Relaxed structures from a DFT study of Ti at the Σ9 (221)[1-10] symmetric tilt grain boundary in fcc Cu

They can include metastable forms and reference structures, such as a clean host or a free molecule. Learned potentials proposed many of the starting structures, and made any amorphous part.

A periodic cell (Cu159Ti), relaxed in r2SCAN with the first 24 atoms held:
160
Lattice="5.0567 7.5851 0 -5.0567 7.5851 0 0 0 24.3459" pbc="T T T"
Cu 0 0.867 0.545
Cu -2.528 8.452 0.545
Cu 0 8.452 0.545
Cu 2.528 8.452 0.545
Cu -1.264 2.915 1.049
Cu 1.264 2.915 1.049
Cu -1.264 10.5 1.049
Cu 1.264 10.5 1.049
Cu -2.529 5.087 1.557
Cu 0 5.087 1.557
Cu 2.529 5.087 1.557
Cu 0 12.672 1.557
Cu -3.793 8.88 22.789
Cu -1.264 8.88 22.789
Cu 1.264 8.88 22.789
Cu 3.793 8.88 22.789
Cu -2.529 6.708 23.297
Cu 0 6.707 23.297
Cu 2.529 6.708 23.297
Cu 0 14.293 23.297
Cu -1.264 4.66 23.801
Cu 1.264 4.66 23.801
Cu -1.264 12.245 23.801
Cu 1.264 12.245 23.801
Cu -3.79 7.145 2.217
Cu -1.261 7.145 2.218
Cu 1.267 7.143 2.213
Cu 3.795 7.143 2.213
Cu 0.007 1.678 2.858
Cu -2.523 9.262 2.859
Cu 0.006 9.263 2.858
Cu 2.535 9.263 2.855
Cu -1.257 3.814 3.384
Cu 1.272 3.813 3.384
Cu -1.258 11.398 3.385
Cu 1.27 11.399 3.384
Cu -2.521 5.909 3.979
Cu 0.009 5.907 3.985
Cu 2.536 5.906 3.986
Cu 0.006 13.492 3.986
Cu -3.782 8.001 4.623
Cu -1.253 8.001 4.623
Cu 1.276 7.999 4.613
Cu 3.802 7.999 4.613
Cu 0.014 2.541 5.189
Cu -2.517 10.125 5.193
Cu 0.01 10.127 5.189
Cu 2.541 10.127 5.186
Cu -1.252 4.658 5.763
Cu 1.28 4.651 5.77
Cu -1.253 12.235 5.77
Cu 1.28 12.244 5.762
Cu -2.513 6.749 6.392
Cu 0.017 6.746 6.393
Cu 2.545 6.743 6.39
Cu 0.015 14.331 6.392
Cu -3.774 8.849 6.993
Cu 1.28 8.847 6.974
Cu 3.81 8.847 6.975
Cu -1.249 8.85 6.993
Cu 0.016 3.392 7.537
Cu 0.019 10.976 7.537
Cu 2.546 10.985 7.536
Cu -2.511 10.968 7.556
Cu -1.247 5.501 8.161
Cu 1.284 5.49 8.166
Cu -1.243 13.075 8.165
Cu 1.288 13.085 8.161
Cu -5.035 7.583 8.791
Cu -2.505 7.591 8.828
Cu 0.024 7.583 8.791
Cu 2.551 7.573 8.781
Cu -1.249 2.131 9.296
Cu 1.291 2.113 9.348
Cu -1.245 9.697 9.348
Cu 1.296 9.716 9.296
Cu 0.013 4.245 9.902
Cu 2.555 4.246 9.929
Cu -2.503 4.263 9.926
Cu 0.038 11.83 9.901
Cu -3.771 6.3 10.597
Cu -1.229 6.302 10.596
Cu 1.294 6.284 10.609
Cu 3.819 6.285 10.609
Cu -0.013 0.9 11.133
Cu 0.071 8.485 11.135
Cu 2.558 8.46 11.111
Ti -2.501 8.505 11.462
Cu -1.26 2.948 11.603
Cu 1.234 3.051 11.625
Cu 1.317 10.533 11.603
Cu -1.178 10.635 11.624
Cu -2.5 6.466 12.742
Cu -0.003 6.685 12.694
Cu 2.554 6.722 12.712
Cu 0.055 14.27 12.694
Cu -1.184 4.571 13.298
Cu 1.308 4.692 13.286
Cu 1.241 12.158 13.297
Cu -1.252 12.277 13.285
Cu 0.044 2.434 13.708
Cu 0.008 10.021 13.709
Cu 2.554 10.027 13.726
Cu -2.503 10.102 13.717
Cu -3.733 7.988 14.335
Cu -1.275 7.989 14.335
Cu 1.275 7.991 14.392
Cu 3.83 7.99 14.392
Cu -2.505 5.852 15.073
Cu 0.013 5.901 15.052
Cu 2.55 5.91 15.062
Cu 0.031 13.485 15.051
Cu -1.239 3.724 15.586
Cu 1.281 3.758 15.577
Cu -1.242 11.344 15.578
Cu 1.278 11.31 15.585
Cu -2.509 9.247 16.144
Cu 0.031 1.646 16.151
Cu 0.008 9.232 16.152
Cu 2.548 9.227 16.163
Cu -3.772 7.161 16.795
Cu -1.251 7.161 16.796
Cu 1.275 7.158 16.81
Cu 3.816 7.158 16.809
Cu -2.513 5.023 17.384
Cu 0.01 5.031 17.379
Cu 2.543 5.032 17.376
Cu 0.021 12.617 17.379
Cu 1.279 2.918 17.946
Cu -1.249 10.504 17.947
Cu -1.25 2.911 17.953
Cu 1.279 10.496 17.953
Cu 0.014 0.836 18.578
Cu -2.516 8.422 18.569
Cu 0.011 8.421 18.579
Cu 2.542 8.418 18.581
Cu -3.779 6.317 19.162
Cu -1.254 6.317 19.163
Cu 1.274 6.314 19.162
Cu 3.806 6.314 19.162
Cu -2.518 4.186 19.733
Cu 0.01 4.185 19.728
Cu 2.538 4.187 19.727
Cu 0.011 11.77 19.729
Cu -1.257 2.098 20.363
Cu 1.272 2.098 20.358
Cu -1.258 9.683 20.358
Cu 1.271 9.683 20.363
Cu 0.007 0.009 20.964
Cu -2.522 7.597 20.964
Cu 0.006 7.594 20.965
Cu 2.535 7.593 20.965
Cu -1.259 5.46 21.489
Cu 1.27 5.459 21.488
Cu -1.259 13.044 21.488
Cu 1.269 13.046 21.489
Cu 0.003 3.345 22.132
Cu -2.526 10.931 22.13
Cu 0.001 10.93 22.132
Cu 2.531 10.93 22.133

A periodic cell (Cu159Ti), relaxed in r2SCAN with the first 24 atoms held:
160
Lattice="5.0567 7.5851 0 -5.0567 7.5851 0 0 0 24.3459" pbc="T T T"
Cu 0 0.867 0.545
Cu -2.528 8.452 0.545
Cu 0 8.452 0.545
Cu 2.528 8.452 0.545
Cu -1.264 2.915 1.049
Cu 1.264 2.915 1.049
Cu -1.264 10.5 1.049
Cu 1.264 10.5 1.049
Cu -2.529 5.087 1.557
Cu 0 5.087 1.557
Cu 2.529 5.087 1.557
Cu 0 12.672 1.557
Cu -3.793 8.88 22.789
Cu -1.264 8.88 22.789
Cu 1.264 8.88 22.789
Cu 3.793 8.88 22.789
Cu -2.529 6.708 23.297
Cu 0 6.707 23.297
Cu 2.529 6.708 23.297
Cu 0 14.293 23.297
Cu -1.264 4.66 23.801
Cu 1.264 4.66 23.801
Cu -1.264 12.245 23.801
Cu 1.264 12.245 23.801
Cu -3.788 7.137 2.215
Cu -1.261 7.137 2.215
Cu 1.268 7.139 2.217
Cu 3.796 7.14 2.218
Cu 0.007 1.668 2.857
Cu -2.521 9.251 2.856
Cu 0.007 9.252 2.857
Cu 2.535 9.255 2.856
Cu -1.257 3.803 3.383
Cu 1.275 3.806 3.378
Cu -1.259 11.39 3.378
Cu 1.274 11.389 3.383
Cu -2.519 5.894 3.99
Cu 0.009 5.893 3.987
Cu 2.537 5.889 3.975
Cu 0.009 13.479 3.988
Cu -3.782 7.979 4.619
Cu -1.251 7.979 4.619
Cu 1.277 7.984 4.617
Cu 3.804 7.985 4.617
Cu 0.024 2.53 5.176
Cu -2.514 10.107 5.183
Cu 0.006 10.115 5.175
Cu 2.543 10.111 5.187
Cu -1.249 4.631 5.772
Cu 1.277 4.628 5.766
Cu -1.246 12.213 5.765
Cu 1.281 12.215 5.772
Cu -2.509 6.715 6.401
Cu 0.022 6.719 6.402
Cu 2.549 6.702 6.382
Cu 0.017 14.304 6.404
Cu -3.765 8.827 6.974
Cu -1.25 8.827 6.975
Cu 1.276 8.827 6.97
Cu 3.821 8.826 6.97
Cu 0.013 3.352 7.539
Cu 0.027 10.936 7.54
Cu -2.509 10.954 7.539
Cu 2.549 10.943 7.556
Cu -1.249 5.449 8.185
Cu 1.265 5.432 8.178
Cu -1.218 13.017 8.178
Cu 1.296 13.033 8.184
Cu -4.996 7.542 8.791
Cu -2.505 7.544 8.789
Cu -0.014 7.543 8.789
Ti 2.551 7.538 8.859
Cu -1.221 2.132 9.327
Cu 1.295 2.108 9.307
Cu -1.246 9.695 9.308
Cu 1.27 9.719 9.328
Cu 2.555 4.223 9.947
Cu -2.501 4.224 9.963
Cu 0.031 4.23 9.956
Cu 0.024 11.817 9.956
Cu -3.761 6.268 10.639
Cu -1.243 6.266 10.64
Cu 1.277 6.233 10.696
Cu 3.832 6.232 10.696
Cu 0.023 0.86 11.111
Cu 0.044 8.444 11.108
Cu -2.494 8.452 11.114
Cu 2.561 8.487 11.229
Cu -1.22 2.939 11.639
Cu 1.297 2.91 11.631
Cu -1.233 10.495 11.632
Cu 1.284 10.524 11.64
Cu -2.511 6.741 12.735
Cu 0.004 6.744 12.75
Cu 2.546 6.708 12.758
Cu 0.033 14.329 12.751
Cu -1.247 4.685 13.223
Cu 1.273 4.668 13.224
Cu -1.237 12.254 13.225
Cu 1.284 12.269 13.225
Cu 0.022 2.501 13.742
Cu -2.505 10.091 13.738
Cu 0.026 10.087 13.742
Cu 2.552 10.095 13.739
Cu -3.772 8.042 14.415
Cu -1.247 8.042 14.414
Cu 1.288 8.04 14.41
Cu 3.807 8.04 14.411
Cu -2.512 5.916 15.043
Cu 0.019 5.914 15.043
Cu 2.545 5.908 15.048
Cu 0.013 13.499 15.045
Cu -1.246 3.784 15.565
Cu 1.279 3.776 15.567
Cu -1.246 11.361 15.567
Cu 1.28 11.369 15.565
Cu 0.014 1.69 16.179
Cu -2.512 9.278 16.178
Cu 0.018 9.276 16.178
Cu 2.544 9.28 16.178
Cu -3.78 7.181 16.803
Cu -1.25 7.181 16.803
Cu 1.277 7.181 16.805
Cu 3.805 7.182 16.805
Cu -2.516 5.053 17.374
Cu 0.014 5.054 17.373
Cu 2.541 5.051 17.371
Cu 0.011 12.639 17.373
Cu -1.251 2.947 17.955
Cu 1.275 2.945 17.958
Cu -1.252 10.53 17.958
Cu 1.276 10.532 17.955
Cu 0.009 0.857 18.582
Cu -2.519 8.441 18.579
Cu 0.009 8.442 18.581
Cu 2.537 8.442 18.579
Cu -3.784 6.333 19.161
Cu -1.255 6.333 19.161
Cu 1.274 6.333 19.162
Cu 3.8 6.333 19.162
Cu -2.52 4.204 19.731
Cu 0.008 4.205 19.732
Cu 2.536 4.205 19.732
Cu 0.008 11.79 19.732
Cu -1.259 2.112 20.36
Cu 1.27 2.112 20.363
Cu -1.259 9.697 20.363
Cu 1.27 9.698 20.361
Cu 0.004 0.019 20.965
Cu -2.524 7.605 20.965
Cu 0.006 7.605 20.965
Cu 2.533 7.606 20.965
Cu -1.26 5.468 21.489
Cu 1.269 5.47 21.49
Cu -1.261 13.055 21.49
Cu 1.268 13.053 21.489
Cu 0.001 3.35 22.132
Cu -2.527 10.935 22.133
Cu 0.002 10.935 22.132
Cu 2.53 10.934 22.132

A periodic cell (Cu159Ti), relaxed in r2SCAN with the first 24 atoms held:
160
Lattice="5.0567 7.5851 0 -5.0567 7.5851 0 0 0 24.3459" pbc="T T T"
Cu 0 0.867 0.545
Cu -2.528 8.452 0.545
Cu 0 8.452 0.545
Cu 2.528 8.452 0.545
Cu -1.264 2.915 1.049
Cu 1.264 2.915 1.049
Cu -1.264 10.5 1.049
Cu 1.264 10.5 1.049
Cu -2.529 5.087 1.557
Cu 0 5.087 1.557
Cu 2.529 5.087 1.557
Cu 0 12.672 1.557
Cu -3.793 8.88 22.789
Cu -1.264 8.88 22.789
Cu 1.264 8.88 22.789
Cu 3.793 8.88 22.789
Cu -2.529 6.708 23.297
Cu 0 6.707 23.297
Cu 2.529 6.708 23.297
Cu 0 14.293 23.297
Cu -1.264 4.66 23.801
Cu 1.264 4.66 23.801
Cu -1.264 12.245 23.801
Cu 1.264 12.245 23.801
Cu -3.79 7.137 2.214
Cu -1.261 7.135 2.21
Cu 1.268 7.137 2.214
Cu 3.796 7.137 2.212
Cu 0.007 1.667 2.857
Cu -2.521 9.248 2.853
Cu 0.007 9.248 2.853
Cu 2.536 9.252 2.856
Cu -1.257 3.798 3.385
Cu 1.271 3.797 3.382
Cu -1.257 11.383 3.367
Cu 1.272 11.383 3.382
Cu -2.519 5.887 3.983
Cu 0.008 5.887 3.983
Cu 2.537 5.887 3.98
Cu 0.01 13.473 3.981
Cu -3.78 7.976 4.612
Cu -1.252 7.971 4.612
Cu 1.276 7.975 4.613
Cu 3.805 7.978 4.612
Cu 0.013 2.517 5.189
Cu -2.51 10.1 5.172
Cu 0.01 10.099 5.172
Cu 2.543 10.103 5.188
Cu -1.249 12.202 5.743
Cu -1.249 4.624 5.772
Cu 1.278 4.623 5.767
Cu 1.281 12.208 5.768
Cu -2.511 6.705 6.394
Cu 0.02 6.705 6.395
Cu 2.547 6.708 6.382
Cu 0.018 14.294 6.382
Cu -3.77 8.811 6.963
Cu -1.244 8.803 6.968
Cu 1.282 8.811 6.964
Cu 3.812 8.816 6.973
Cu 0.02 3.356 7.55
Cu -2.511 10.924 7.516
Cu 0.023 10.924 7.515
Cu 2.55 10.941 7.55
Cu -1.239 13.007 8.137
Cu -1.24 5.452 8.18
Cu 1.289 5.455 8.181
Cu 1.289 13.04 8.182
Cu -2.501 7.538 8.788
Cu 0.025 7.538 8.789
Cu 2.563 7.52 8.778
Cu 0.019 15.106 8.777
Cu -1.237 2.077 9.314
Cu 1.275 2.058 9.293
Cu 1.308 9.641 9.294
Cu -1.238 9.662 9.295
Cu 2.518 4.143 9.881
Cu -2.485 4.202 9.947
Cu 0.016 4.202 9.947
Cu 0.07 11.727 9.88
Cu -3.731 6.249 10.645
Cu -1.234 6.266 10.628
Cu 1.262 6.252 10.644
Ti 3.821 6.14 10.702
Cu 0.051 0.856 11.116
Cu 2.546 8.442 11.119
Cu -2.481 8.469 11.127
Cu 0.021 8.47 11.127
Cu -1.23 2.892 11.635
Cu 1.298 2.929 11.621
Cu 1.296 10.516 11.621
Cu -1.232 10.57 11.609
Cu -2.491 6.747 12.74
Cu 0.012 6.747 12.739
Cu 2.522 6.771 12.789
Cu 0.058 14.358 12.789
Cu -1.238 4.674 13.204
Cu 1.297 4.69 13.205
Cu -1.238 12.299 13.243
Cu 1.283 12.276 13.205
Cu 0.037 2.513 13.735
Cu -2.493 10.105 13.726
Cu 0.02 10.105 13.726
Cu 2.548 10.099 13.735
Cu -3.747 8.064 14.438
Cu -1.239 8.054 14.413
Cu 1.269 8.065 14.438
Cu 3.817 8.057 14.43
Cu -2.505 5.919 15.036
Cu 0.022 5.919 15.036
Cu 2.547 5.924 15.064
Cu 0.026 13.51 15.064
Cu -1.243 3.786 15.555
Cu 1.289 3.788 15.555
Cu -1.243 11.371 15.572
Cu 1.282 11.373 15.554
Cu 0.021 1.704 16.182
Cu -2.501 9.294 16.187
Cu 0.014 9.294 16.187
Cu 2.549 9.29 16.182
Cu -3.773 7.19 16.808
Cu -1.247 7.187 16.803
Cu 1.28 7.19 16.808
Cu 3.81 7.19 16.815
Cu -2.511 5.056 17.366
Cu 0.016 5.057 17.367
Cu 2.545 5.055 17.377
Cu 0.015 12.64 17.377
Cu -1.249 2.954 17.957
Cu 1.279 2.953 17.956
Cu -1.249 10.538 17.971
Cu 1.28 10.538 17.956
Cu 0.013 0.863 18.585
Cu -2.516 8.447 18.582
Cu 0.013 8.447 18.582
Cu 2.542 8.449 18.585
Cu -3.781 6.335 19.159
Cu -1.252 6.335 19.16
Cu 1.276 6.335 19.16
Cu 3.804 6.337 19.166
Cu -2.517 4.209 19.732
Cu 0.01 4.209 19.732
Cu 2.537 4.209 19.735
Cu 0.011 11.794 19.735
Cu -1.256 2.117 20.365
Cu 1.272 2.116 20.363
Cu -1.257 9.698 20.366
Cu 1.271 9.701 20.364
Cu 0.007 0.023 20.966
Cu -2.523 7.606 20.964
Cu 0.007 7.606 20.964
Cu 2.534 7.608 20.966
Cu -1.258 5.47 21.49
Cu 1.27 5.472 21.49
Cu -1.259 13.055 21.492
Cu 1.27 13.056 21.49
Cu 0.004 3.351 22.135
Cu -2.525 10.936 22.133
Cu 0.002 10.936 22.133
Cu 2.531 10.936 22.134

A periodic cell (Cu159Ti), relaxed in r2SCAN with the first 24 atoms held:
160
Lattice="5.0567 7.5851 0 -5.0567 7.5851 0 0 0 24.3459" pbc="T T T"
Cu 0 0.867 0.545
Cu -2.528 8.452 0.545
Cu 0 8.452 0.545
Cu 2.528 8.452 0.545
Cu -1.264 2.915 1.049
Cu 1.264 2.915 1.049
Cu -1.264 10.5 1.049
Cu 1.264 10.5 1.049
Cu -2.529 5.087 1.557
Cu 0 5.087 1.557
Cu 2.529 5.087 1.557
Cu 0 12.672 1.557
Cu -3.793 8.88 22.789
Cu -1.264 8.88 22.789
Cu 1.264 8.88 22.789
Cu 3.793 8.88 22.789
Cu -2.529 6.708 23.297
Cu 0 6.707 23.297
Cu 2.529 6.708 23.297
Cu 0 14.293 23.297
Cu -1.264 4.66 23.801
Cu 1.264 4.66 23.801
Cu -1.264 12.245 23.801
Cu 1.264 12.245 23.801
Cu -3.79 7.139 2.218
Cu -1.261 7.139 2.218
Cu 1.268 7.139 2.215
Cu 3.795 7.138 2.215
Cu -2.522 9.258 2.848
Cu 0.006 1.67 2.859
Cu 0.007 9.254 2.859
Cu 2.535 9.256 2.859
Cu -1.258 3.804 3.384
Cu 1.271 3.804 3.385
Cu -1.257 11.389 3.386
Cu 1.272 11.389 3.385
Cu -2.521 5.892 3.987
Cu 0.008 5.893 3.987
Cu 2.537 5.893 3.986
Cu 0.008 13.478 3.987
Cu -3.776 7.991 4.613
Cu -1.258 7.99 4.614
Cu 1.277 7.984 4.617
Cu 3.803 7.984 4.617
Cu 0.012 2.528 5.191
Cu -2.516 10.113 5.184
Cu 0.013 10.113 5.192
Cu 2.541 10.112 5.191
Cu -1.249 4.629 5.775
Cu 1.279 4.632 5.773
Cu -1.251 12.217 5.774
Cu 1.276 12.214 5.775
Cu -2.512 6.715 6.392
Cu 0.007 6.723 6.382
Cu 2.545 6.716 6.396
Cu 0.026 14.308 6.382
Cu -3.773 8.831 6.972
Cu -1.248 8.831 6.973
Cu 1.281 8.826 6.975
Cu 3.812 8.827 6.974
Cu 0.022 3.369 7.561
Cu 2.548 10.947 7.553
Cu -2.509 10.954 7.567
Cu 0.017 10.954 7.563
Cu -1.247 5.45 8.184
Cu 1.276 5.454 8.179
Cu -1.233 13.038 8.179
Cu 1.291 13.035 8.183
Cu -2.507 7.546 8.761
Cu 0.018 7.541 8.758
Cu 2.551 7.547 8.777
Cu 0.027 15.127 8.755
Cu -1.244 2.094 9.313
Cu 1.274 2.089 9.317
Cu -1.226 9.674 9.317
Cu 1.293 9.678 9.312
Cu -2.502 4.197 9.962
Cu 0.003 4.209 9.994
Cu 0.048 11.793 9.995
Ti 2.554 4.233 10.108
Cu -3.756 6.263 10.608
Cu -1.247 6.264 10.609
Cu 1.253 6.333 10.599
Cu 3.858 6.332 10.597
Cu 0.027 0.847 11.094
Cu -2.497 8.409 11.083
Cu 0.037 8.434 11.095
Cu 2.561 8.447 11.121
Cu 1.266 2.797 11.711
Cu -1.239 2.883 11.656
Cu -1.207 10.381 11.71
Cu 1.299 10.47 11.655
Cu -2.511 6.71 12.72
Cu 0.006 6.715 12.717
Cu 2.547 6.684 12.69
Cu 0.029 14.298 12.716
Cu -1.251 4.661 13.226
Cu 1.276 4.654 13.171
Cu -1.241 12.239 13.171
Cu 1.285 12.245 13.228
Cu -0.001 2.509 13.797
Cu -2.506 10.101 13.784
Cu 0.045 10.091 13.798
Cu 2.551 10.084 13.759
Cu -3.777 8.032 14.39
Cu -1.243 8.031 14.392
Cu 1.29 8.014 14.382
Cu 3.805 8.015 14.381
Cu -2.513 5.916 15.035
Cu 0.019 5.905 15.027
Cu 2.545 5.898 15.012
Cu 0.013 13.49 15.028
Cu -1.253 3.785 15.58
Cu 1.278 3.787 15.571
Cu -1.244 11.372 15.571
Cu 1.286 11.371 15.581
Cu 0.013 1.679 16.177
Cu -2.513 9.27 16.172
Cu 0.018 9.263 16.178
Cu 2.543 9.265 16.166
Cu -3.781 7.176 16.796
Cu -1.251 7.175 16.796
Cu 1.278 7.172 16.789
Cu 3.804 7.172 16.788
Cu -2.516 5.056 17.375
Cu 0.011 5.052 17.373
Cu 2.541 5.054 17.364
Cu 0.014 12.637 17.374
Cu -1.253 2.941 17.954
Cu 1.275 2.942 17.953
Cu -1.252 10.527 17.954
Cu 1.277 10.526 17.954
Cu 0.009 0.851 18.576
Cu -2.519 8.439 18.574
Cu 0.009 8.435 18.576
Cu 2.538 8.435 18.572
Cu -3.783 6.332 19.161
Cu -1.256 6.332 19.16
Cu 1.273 6.33 19.155
Cu 3.803 6.33 19.155
Cu -2.52 4.202 19.729
Cu 0.008 4.202 19.731
Cu 2.537 4.203 19.725
Cu 0.009 11.787 19.731
Cu -1.26 2.109 20.358
Cu 1.269 2.11 20.359
Cu -1.259 9.695 20.359
Cu 1.27 9.694 20.358
Cu 0.004 0.018 20.964
Cu -2.523 7.605 20.963
Cu 0.006 7.603 20.964
Cu 2.534 7.602 20.961
Cu -1.261 5.468 21.488
Cu 1.269 5.468 21.487
Cu -1.26 13.052 21.487
Cu 1.268 13.053 21.489
Cu 0.002 3.35 22.13
Cu -2.527 10.936 22.129
Cu 0.002 10.934 22.131
Cu 2.53 10.934 22.131

A periodic cell (Cu159Ti), relaxed in r2SCAN with the first 24 atoms held:
160
Lattice="5.0567 7.5851 0 -5.0567 7.5851 0 0 0 24.3459" pbc="T T T"
Cu 0 0.867 0.545
Cu -2.528 8.452 0.545
Cu 0 8.452 0.545
Cu 2.528 8.452 0.545
Cu -1.264 2.915 1.049
Cu 1.264 2.915 1.049
Cu -1.264 10.5 1.049
Cu 1.264 10.5 1.049
Cu -2.529 5.087 1.557
Cu 0 5.087 1.557
Cu 2.529 5.087 1.557
Cu 0 12.672 1.557
Cu -3.793 8.88 22.789
Cu -1.264 8.88 22.789
Cu 1.264 8.88 22.789
Cu 3.793 8.88 22.789
Cu -2.529 6.708 23.297
Cu 0 6.707 23.297
Cu 2.529 6.708 23.297
Cu 0 14.293 23.297
Cu -1.264 4.66 23.801
Cu 1.264 4.66 23.801
Cu -1.264 12.245 23.801
Cu 1.264 12.245 23.801
Cu -3.79 7.141 2.214
Cu -1.261 7.138 2.193
Cu 1.269 7.141 2.214
Cu 3.796 7.143 2.217
Cu 0.006 1.673 2.86
Cu -2.521 9.257 2.854
Cu 0.007 9.257 2.855
Cu 2.537 9.258 2.86
Cu -1.257 3.805 3.384
Cu 1.271 3.809 3.382
Cu -1.257 11.395 3.379
Cu 1.272 11.393 3.382
Cu -2.514 5.904 3.975
Cu 0.004 5.903 3.975
Cu 2.538 5.903 3.986
Cu 0.009 13.488 3.986
Cu -3.781 7.992 4.62
Cu -1.253 7.981 4.593
Cu 1.277 7.992 4.621
Cu 3.805 7.992 4.625
Cu 0.015 2.533 5.193
Cu -2.515 10.118 5.177
Cu 0.014 10.12 5.176
Cu 2.541 10.117 5.194
Cu -1.249 4.642 5.766
Cu 1.269 4.653 5.753
Cu -1.249 12.233 5.763
Cu 1.291 12.238 5.752
Cu -2.513 6.727 6.389
Cu 0.021 6.726 6.388
Cu 2.546 6.731 6.401
Cu 0.018 14.317 6.401
Cu -1.243 8.819 6.941
Cu -3.769 8.842 6.99
Cu 1.281 8.842 6.991
Cu 3.812 8.838 6.986
Cu -2.521 10.973 7.519
Cu 0.036 10.972 7.518
Cu 2.557 10.975 7.55
Cu 0.015 3.389 7.551
Cu -1.241 5.482 8.174
Cu 1.295 5.46 8.173
Cu -1.24 13.05 8.184
Cu 1.28 13.047 8.171
Cu -2.529 7.543 8.79
Cu 0.05 7.542 8.789
Cu 2.563 7.56 8.794
Cu 0.015 15.146 8.795
Cu -1.238 2.123 9.316
Cu 1.254 2.119 9.322
Ti -1.238 9.696 9.343
Cu 1.328 9.704 9.324
Cu -2.493 4.26 9.96
Cu 0.02 4.261 9.96
Cu 2.539 4.273 9.968
Cu 0.045 11.857 9.965
Cu -3.756 6.324 10.618
Cu -1.236 6.329 10.606
Cu 1.285 6.326 10.617
Cu 3.822 6.295 10.628
Cu 0.02 0.877 11.145
Cu 2.575 8.463 11.144
Cu -2.519 8.472 11.225
Cu 0.056 8.471 11.222
Cu -1.233 2.934 11.624
Cu 1.294 2.936 11.626
Cu 1.297 10.522 11.628
Cu -1.232 10.562 11.688
Cu -2.5 6.651 12.731
Cu 0.012 6.651 12.731
Cu 2.539 6.699 12.724
Cu 0.032 14.284 12.726
Cu -1.244 4.624 13.258
Cu 1.29 4.643 13.254
Cu 1.279 12.228 13.255
Cu -1.244 12.268 13.288
Cu 0.026 2.466 13.728
Cu -2.505 10.065 13.748
Cu 0.026 10.065 13.75
Cu 2.552 10.051 13.729
Cu -3.764 8.004 14.389
Cu -1.244 8.002 14.387
Cu 1.277 8.004 14.389
Cu 3.813 8.002 14.397
Cu -2.506 5.89 15.055
Cu 0.013 5.889 15.054
Cu 2.541 5.902 15.056
Cu 0.024 13.487 15.057
Cu -1.246 3.747 15.576
Cu 1.28 3.755 15.572
Cu -1.247 11.339 15.58
Cu 1.284 11.34 15.572
Cu 0.019 1.661 16.166
Cu -2.511 9.246 16.169
Cu 0.016 9.245 16.169
Cu 2.544 9.245 16.165
Cu -3.776 7.163 16.805
Cu -1.25 7.163 16.808
Cu 1.276 7.162 16.806
Cu 3.806 7.163 16.807
Cu -2.515 5.033 17.377
Cu 0.013 5.033 17.377
Cu 2.543 5.034 17.377
Cu 0.013 12.619 17.377
Cu -1.252 2.922 17.954
Cu 1.278 2.925 17.951
Cu -1.252 10.509 17.956
Cu 1.276 10.509 17.951
Cu 0.011 0.841 18.58
Cu -2.519 8.426 18.581
Cu 0.01 8.426 18.582
Cu 2.538 8.426 18.579
Cu -3.783 6.318 19.161
Cu -1.255 6.318 19.163
Cu 1.274 6.319 19.162
Cu 3.802 6.32 19.163
Cu -2.52 4.189 19.731
Cu 0.009 4.19 19.731
Cu 2.538 4.191 19.732
Cu 0.009 11.776 19.732
Cu -1.258 2.101 20.362
Cu 1.27 2.102 20.361
Cu -1.258 9.687 20.363
Cu 1.27 9.687 20.361
Cu 0.006 0.012 20.965
Cu -2.523 7.597 20.965
Cu 0.005 7.597 20.966
Cu 2.534 7.597 20.966
Cu -1.26 5.461 21.489
Cu 1.268 5.462 21.489
Cu -1.26 13.047 21.49
Cu 1.269 13.047 21.489
Cu 0.002 3.346 22.133
Cu -2.527 10.931 22.133
Cu 0.003 10.931 22.133
Cu 2.53 10.931 22.134
